Relaxed structures: Im-3m V(100) on Pm-3m BaZrO3(100)

2 cells of V(100) on 1 of BaZrO3(100), with [011] along [010]; the film is strained by −0.4% and −0.4% in the plane and +0.5% along its normal. The learned potential PET-MAD placed the film on the substrate, for up to three pairs of terminations. DFT then relaxed up to 6 Å on each side of the interface, with the rest of the substrate held and the rest of the film rigid, and the same atoms of each slab alone.

The interface (5 Ba, 15 O, 16 V and 5 Zr atoms), relaxed in r2SCAN+rVV10:
41
Lattice="4.1947 0 0 0 4.1947 0 0 0 44.8" pbc="T T F"
O 2.089 2.092 6.858
Ba 0.007 0.002 7.008
Zr 2.098 2.097 8.899
O 4.193 2.091 8.925
O 2.095 4.192 8.925
O 2.097 2.096 11.05
Ba 0 4.194 11.072
O 2.097 0 13.139
O 0 2.097 13.139
Zr 2.097 2.097 13.139
Ba 0 0 15.237
O 2.097 2.097 15.237
O 2.097 0 17.334
O 0 2.097 17.334
Zr 2.097 2.097 17.334
Ba 0 0 19.431
O 2.097 2.097 19.431
O 2.099 0.001 21.536
O 0.001 2.098 21.535
Zr 2.098 2.098 21.529
Ba 0.002 0.002 23.637
O 2.099 2.098 23.618
O 2.103 0.002 25.741
O 0.003 2.1 25.741
Zr 2.1 2.099 25.721
V 2.106 0.003 27.738
V 0.004 2.101 27.738
V 2.106 2.102 29.005
V 0.009 0.005 29.175
V 2.108 0.006 30.615
V 0.011 2.104 30.615
V 0.012 0.008 32.117
V 2.11 2.106 32.129
V 2.111 0.009 33.569
V 0.013 2.106 33.569
V 0.012 0.008 35.1
V 2.11 2.105 35.1
V 2.109 0.004 36.602
V 0.011 2.101 36.602
V 0.008 0.001 37.95
V 2.106 2.099 37.95

The strained slab of Im-3m V(100) alone (16 V atoms), relaxed in r2SCAN+rVV10:
16
Lattice="4.1947 0 0 0 4.1947 0 0 0 24" pbc="T T F"
V 2.116 0.012 6.956
V 0.018 2.109 6.956
V 0.021 0.016 8.258
V 2.119 2.113 8.258
V 2.121 0.018 9.755
V 0.023 2.115 9.755
V 0.025 0.02 11.29
V 2.123 2.117 11.29
V 2.124 0.021 12.725
V 0.026 2.118 12.725
V 0.025 0.02 14.256
V 2.123 2.117 14.256
V 2.122 0.016 15.758
V 0.025 2.113 15.758
V 0.021 0.013 17.106
V 2.119 2.111 17.106

The interface (5 Ba, 15 O, 16 V and 5 Zr atoms), relaxed in r2SCAN+rVV10:
41
Lattice="4.1947 0 0 0 4.1947 0 0 0 44.8" pbc="T T F"
O 0.002 2.095 6.78
Zr 2.095 2.093 6.807
O 2.101 4.192 6.781
Ba 4.193 4.192 8.715
O 2.1 2.096 8.79
O 0.001 2.095 10.901
Zr 2.095 2.096 10.91
O 2.1 4.194 10.902
Ba 0 0 12.985
O 2.097 2.097 12.985
O 2.097 0 15.082
O 0 2.097 15.082
Zr 2.097 2.097 15.082
Ba 0 0 17.18
O 2.097 2.097 17.18
O 2.097 0 19.277
O 0 2.097 19.277
Zr 2.097 2.097 19.277
Ba 0 0 21.349
O 2.098 2.098 21.372
O 2.098 0.001 23.437
O 0 2.098 23.437
Zr 2.098 2.097 23.48
Ba 4.194 4.192 25.382
O 2.1 2.103 25.603
V 2.101 2.106 27.578
V 0.01 0.017 28.135
V 2.104 0.013 29.143
V 0.006 2.112 29.144
V 0.007 0.013 30.695
V 2.105 2.111 30.72
V 2.106 0.013 32.208
V 0.008 2.111 32.208
V 0.008 0.012 33.65
V 2.106 2.11 33.65
V 2.105 0.011 35.182
V 0.007 2.108 35.182
V 0.006 0.007 36.684
V 2.104 2.105 36.684
V 2.101 0.005 38.031
V 0.004 2.102 38.031

The slab of Pm-3m BaZrO3(100) alone (5 Ba, 15 O and 5 Zr atoms), relaxed in r2SCAN+rVV10:
25
Lattice="4.1947 0 0 0 4.1947 0 0 0 32" pbc="T T F"
O 0.002 2.095 6.611
Zr 2.095 2.093 6.639
O 2.101 4.192 6.612
Ba 4.193 4.192 8.546
O 2.1 2.096 8.622
O 0.001 2.095 10.732
Zr 2.095 2.096 10.742
O 2.1 4.194 10.734
Ba 0 0 12.817
O 2.097 2.097 12.817
O 2.097 0 14.914
O 0 2.097 14.914
Zr 2.097 2.097 14.914
Ba 0 0 17.011
O 2.097 2.097 17.011
O 2.097 0 19.109
O 0 2.097 19.109
Zr 2.097 2.097 19.109
O 2.095 2.098 21.201
Ba 0.002 4.194 21.172
O 2.093 0 23.317
Zr 2.099 2.099 23.347
O 4.193 2.097 23.316
Ba 0.007 0.008 25.239
O 2.089 2.091 25.387
